Relaxed structures from a DFT study of the etch step (*O)2Si(OH)2 + HF(g) → (*O)SiF(OH)2 + *OH (HF breaking the Si-O back bond; once the site has reacted with 1 H2O) on α-cristobalite SiO2(101) with 4.9 single silanols per nm²

They can include metastable forms, forms that only their symmetry keeps from distorting, and reference structures, such as a clean host or a free molecule. Many lattices were held, and may come from another functional. Learned potentials proposed many of the starting structures, and made any amorphous part.

A slab (1 F, 19 H, 65 O and 32 Si atoms), relaxed in r2SCAN+rVV10 with the first 40 atoms held:
117
Lattice="12.8567 0 0 -2.0524 12.6918 0 0 0 22.5" pbc="T T F"
H 7.08 2.814 6
H 3.353 5.987 6
H -0.375 9.16 6
H 8.755 12.333 6
H 1.73 0.184 6.474
H 10.859 3.357 6.474
H 7.132 6.53 6.474
H 3.405 9.703 6.474
O 5.86 1.102 7.332
O 2.133 4.275 7.332
O 11.262 7.448 7.332
O 7.535 10.621 7.332
Si 6.589 2.542 7.355
Si 2.862 5.715 7.355
Si -0.866 8.888 7.355
Si 8.264 12.061 7.355
Si 2.254 0.295 7.843
O 9.267 0.518 7.774
Si 11.383 3.467 7.843
O 5.539 3.691 7.774
Si 7.656 6.64 7.843
O 1.812 6.864 7.774
Si 3.929 9.813 7.843
O 10.941 10.037 7.774
O 0 2.816 7.898
O 9.129 5.989 7.898
O 5.402 9.162 7.898
O 1.675 12.335 7.898
Si 5.232 0.017 8.345
O 2.383 1.84 8.29
Si 1.505 3.19 8.345
O 11.512 5.013 8.29
Si 10.634 6.363 8.345
O 7.785 8.186 8.29
Si 6.907 9.536 8.345
O 4.058 11.358 8.29
O 7.806 2.577 8.414
O 4.078 5.75 8.414
O 0.351 8.923 8.414
O 9.481 12.096 8.414
Si 9.108 1.721 8.85
Si 10.777 11.238 8.848
O 10.408 2.678 8.866
Si 5.379 4.894 8.854
O 6.681 5.848 8.863
Si 1.651 8.065 8.853
O 2.954 9.02 8.866
O -0.775 12.19 8.866
O 1.529 3.871 9.806
O 10.658 7.023 9.816
O 6.938 10.169 9.824
O 5.244 0.586 9.863
O 10.538 10.66 10.337
O 8.947 1.141 10.356
O 5.198 4.321 10.352
O 1.448 7.494 10.352
O 0.11 2.198 11.214
Si 0.857 3.637 11.246
O 9.124 5.434 11.224
Si 9.958 6.821 11.249
O 5.461 8.462 11.207
Si 6.18 9.913 11.225
Si 4.469 0.437 11.278
O 1.584 11.731 11.285
O 3.467 1.712 11.426
O 5.035 11.022 11.493
H 5.306 11.951 11.501
O -0.194 4.821 11.566
O 8.977 8.067 11.558
Si 9.464 1.435 11.863
Si 5.658 4.515 11.895
Si 1.9 7.708 11.893
Si 11.009 10.877 11.867
O 7.14 3.928 12.146
O -0.42 10.167 12.107
O 10.925 0.806 12.153
O 9.566 3.013 12.173
O 3.372 7.109 12.151
O -1.635 12.442 12.21
O 5.743 6.078 12.297
O 1.98 9.275 12.282
Si 12.488 1.153 12.358
O 2.004 3.684 12.385
Si 8.677 4.354 12.356
O 11.107 6.805 12.39
Si 4.926 7.467 12.379
O 7.323 9.988 12.379
Si 1.11 10.631 12.371
O 5.458 0.58 12.547
Si 3.306 2.754 12.665
Si -0.431 5.929 12.729
Si 8.665 9.149 12.723
O 8.43 0.65 12.824
O 4.603 3.707 12.814
O 0.844 6.918 12.835
O 9.891 10.211 12.843
H 3.756 12.523 13.057
O -0.105 1.803 13.826
O 8.925 5.012 13.825
O 5.142 8.196 13.818
O 1.312 11.347 13.823
O 2.927 1.963 14.041
H 0.82 1.778 14.126
O -0.795 5.192 14.136
O 8.333 8.389 14.122
H 5.07 10.796 14.091
H 3.448 1.175 14.242
H 9.833 4.96 14.16
H 6.044 8.189 14.169
H 8.326 11.906 14.162
Si 8.295 0.011 14.313
H -0.365 4.351 14.329
H 8.722 7.519 14.274
O 4.948 11.717 14.354
H 1.344 10.786 14.602
O 7.606 11.988 14.794
F 7.935 1.178 15.306

A slab (1 F, 19 H, 65 O and 32 Si atoms), relaxed in r2SCAN+rVV10 with the first 40 atoms held:
117
Lattice="12.8567 0 0 -2.0524 12.6918 0 0 0 22.5" pbc="T T F"
H 7.08 2.814 6
H 3.353 5.987 6
H -0.375 9.16 6
H 8.755 12.333 6
H 1.73 0.184 6.474
H 10.859 3.357 6.474
H 7.132 6.53 6.474
H 3.405 9.703 6.474
O 5.86 1.102 7.332
O 2.133 4.275 7.332
O 11.262 7.448 7.332
O 7.535 10.621 7.332
Si 6.589 2.542 7.355
Si 2.862 5.715 7.355
Si -0.866 8.888 7.355
Si 8.264 12.061 7.355
Si 2.254 0.294 7.843
O 9.266 0.518 7.774
Si 11.383 3.467 7.843
O 5.539 3.691 7.774
Si 7.656 6.64 7.843
O 1.812 6.864 7.774
Si 3.929 9.813 7.843
O 10.942 10.037 7.774
O 0 2.816 7.898
O 9.129 5.989 7.898
O 5.402 9.162 7.898
O 1.675 12.335 7.898
Si 5.232 0.017 8.345
O 2.383 1.84 8.29
Si 1.505 3.19 8.345
O 11.512 5.013 8.29
Si 10.634 6.363 8.345
O 7.785 8.186 8.29
Si 6.907 9.536 8.345
O 4.058 11.358 8.29
O 7.806 2.577 8.414
O 4.078 5.75 8.414
O 0.351 8.923 8.414
O 9.48 12.096 8.414
Si 9.1 1.715 8.845
Si 5.378 4.894 8.844
Si 10.778 11.237 8.849
O 10.408 2.663 8.868
O 6.681 5.849 8.863
Si 1.652 8.065 8.853
O 2.954 9.022 8.863
O -0.778 12.195 8.863
O 1.535 3.852 9.819
O 10.671 7.048 9.807
O 6.969 10.162 9.825
O 5.272 0.62 9.855
O 8.872 1.092 10.335
O 5.194 4.295 10.327
O 1.473 7.473 10.344
O 10.561 10.656 10.338
H 5.536 12.067 10.866
O 1.6 11.766 11.2
Si 4.528 0.441 11.29
O 0.119 2.274 11.329
Si 0.91 3.683 11.293
O 9.115 5.576 11.284
Si 9.998 6.925 11.262
Si 6.253 10.033 11.268
O 5.42 8.656 11.359
O 5.257 11.315 11.412
O 3.59 1.731 11.581
O -0.095 4.907 11.613
O 9.05 8.188 11.574
Si 9.482 1.499 11.789
Si 5.724 4.577 11.83
O 9.682 3.101 11.877
Si 1.97 7.754 11.864
Si 11.079 10.903 11.851
O 10.915 0.786 11.986
O 7.195 3.943 12.047
O 5.842 6.16 12.116
O 3.423 7.109 12.127
O 2.084 9.337 12.143
O -0.354 10.189 12.076
O -1.579 12.484 12.134
Si 12.452 1.125 12.33
Si 8.734 4.357 12.264
Si 1.174 10.663 12.318
O 2.076 3.698 12.413
O 11.159 6.872 12.386
Si 4.966 7.494 12.403
O 7.397 10.08 12.407
H 4.248 12.463 12.467
O 5.546 0.38 12.555
Si 3.418 2.849 12.748
Si -0.361 6.037 12.747
O 4.692 3.841 12.828
Si 8.74 9.258 12.755
O 8.476 0.982 12.932
O 0.905 7.031 12.851
O 9.994 10.274 12.872
O 8.941 4.737 13.838
O 1.297 11.28 13.81
O 12.509 1.614 13.89
O 5.148 7.988 13.93
H 2.101 11.781 13.99
O 3.14 2.182 14.203
H 9.852 4.749 14.167
O -0.739 5.348 14.176
H 6.04 8.177 14.245
O 8.399 8.515 14.16
H 0.503 1.538 14.338
Si 8.388 1.25 14.543
H 9.023 7.878 14.518
H -0.097 4.764 14.588
H 3.914 1.908 14.706
H 10.683 1.381 14.771
H 7.646 3.305 14.833
O 7.324 2.399 14.934
O 9.832 1.641 15.149
F 5.758 12.602 15.144
